Relaxed structures: R-3m RbTmO2(0001) on R3m InSe(0001)

4 cells of RbTmO2(0001) on 3 of InSe(0001), with [11-20] along [10-10]; the film is strained by +2.4% and +2.4% in the plane and −1.5% along its normal. The learned potential PET-MAD placed the film on the substrate, for up to three pairs of terminations. DFT then relaxed up to 6 Å on each side of the interface, with the rest of the substrate held and the rest of the film rigid, and the same atoms of each slab alone.

The interface (18 In, 24 O, 12 Rb, 18 Se and 12 Tm atoms), relaxed in r2SCAN+rVV10:
84
Lattice="0 6.9663 0 -6.033 -3.4832 0 0 0 57.6" pbc="T T F"
Se -6.028 -3.477 6.719
Se -4.017 0.006 6.719
Se -2.006 3.489 6.719
In -6.028 -1.155 7.992
In -2.006 -1.155 7.992
In -4.017 2.328 7.992
In -2.011 -1.161 10.787
In -4.022 2.322 10.787
In 0 2.322 10.787
Se -4.022 0 12.058
Se 0 0 12.058
Se -2.011 3.483 12.058
Se -2.011 -1.161 15.162
Se -4.022 2.322 15.162
Se 0 2.322 15.162
In -4.022 -2.322 16.432
In -2.011 1.161 16.432
In 0 4.644 16.432
In -4.022 -2.322 19.22
In -2.011 1.161 19.22
In 0 4.644 19.22
Se -2.011 -1.161 20.49
Se -4.022 2.322 20.49
Se 0 2.322 20.49
Se -4.022 -2.322 23.595
Se -2.011 1.161 23.595
Se 0 4.644 23.595
In -2.011 3.486 24.842
In -4.026 -0.002 24.852
In -6.029 3.481 24.852
In -2.011 3.511 27.633
In -4.052 -0.022 27.652
In -6.004 3.457 27.653
Se -2.01 1.157 28.876
Se -4.013 4.636 28.968
Se -0.01 4.634 28.974
Rb -1.941 -0.643 32.083
Rb -1.946 2.861 32.087
O -0.887 1.105 33.949
O -0.885 4.589 33.952
O -3.775 -0.638 34.054
O -3.775 2.847 34.055
Tm -5.822 -0.637 34.984
Tm -5.822 2.846 34.984
Tm -2.836 1.105 35.109
Tm -2.836 4.588 35.112
O -4.873 -2.378 36.138
O -4.872 1.105 36.137
O -1.793 -0.636 36.192
O -1.793 2.846 36.192
Rb -3.833 -0.638 38.242
Rb -0.816 1.104 38.242
Rb -3.833 2.846 38.242
Rb -0.816 4.587 38.242
O -5.843 -0.638 40.334
O -2.827 1.104 40.334
O -5.843 2.845 40.334
O -2.827 4.587 40.334
Tm -4.838 -2.379 41.426
Tm -1.822 -0.638 41.426
Tm -4.838 1.104 41.426
Tm -1.822 2.845 41.426
O -3.833 -0.638 42.517
O -0.816 1.103 42.517
O -3.833 2.845 42.517
O -0.816 4.587 42.517
Rb -5.844 -0.638 44.609
Rb -2.827 1.104 44.609
Rb -5.844 2.845 44.609
Rb -2.827 4.587 44.609
O -4.804 -2.382 46.705
O -1.856 -0.641 46.654
O -4.804 1.102 46.705
O -1.856 2.843 46.654
Tm -0.806 1.101 47.772
Tm -0.806 4.584 47.772
Tm -3.851 -0.641 47.913
Tm -3.851 2.842 47.913
O -5.9 -0.64 48.895
O -5.9 2.843 48.895
O -2.757 1.102 49.005
O -2.757 4.585 49.005
Rb -1.691 -0.639 50.837
Rb -1.691 2.845 50.837

The strained slab of R-3m RbTmO2(0001) alone (24 O, 12 Rb and 12 Tm atoms), relaxed in r2SCAN+rVV10:
48
Lattice="0 6.9663 0 -6.033 -3.4832 0 0 0 32" pbc="T T F"
Rb -1.938 -0.647 6.728
Rb -1.944 2.837 6.728
O -0.884 1.096 8.488
O -0.884 4.579 8.488
O -3.769 -0.646 8.601
O -3.77 2.838 8.602
Tm -5.812 -0.646 9.56
Tm -5.811 2.837 9.561
Tm -2.834 1.096 9.69
Tm -2.834 4.579 9.69
O -4.868 -2.387 10.695
O -1.783 -0.646 10.749
O -4.868 1.096 10.695
O -1.783 2.837 10.748
Rb -3.823 -0.645 12.818
Rb -0.807 1.097 12.818
Rb -3.823 2.838 12.818
Rb -0.807 4.58 12.818
O -5.834 -0.645 14.91
O -2.818 1.097 14.91
O -5.834 2.838 14.91
O -2.818 4.58 14.91
Tm -4.829 -2.386 16.001
Tm -1.812 -0.645 16.001
Tm -4.829 1.097 16.001
Tm -1.812 2.838 16.001
O -3.823 -0.645 17.093
O -0.807 1.096 17.093
O -3.823 2.838 17.093
O -0.807 4.58 17.093
Rb -5.834 -0.645 19.185
Rb -2.818 1.097 19.185
Rb -5.834 2.838 19.185
Rb -2.818 4.58 19.185
O -1.847 -0.648 21.23
O -1.847 2.836 21.23
O -4.795 -2.389 21.28
O -4.795 1.094 21.28
Tm -0.797 1.094 22.348
Tm -0.797 4.577 22.348
Tm -3.841 -0.648 22.489
Tm -3.841 2.835 22.489
O -5.891 -0.647 23.471
O -5.891 2.836 23.471
O -2.748 1.095 23.581
O -2.748 4.578 23.581
Rb -1.681 -0.646 25.413
Rb -1.681 2.837 25.413
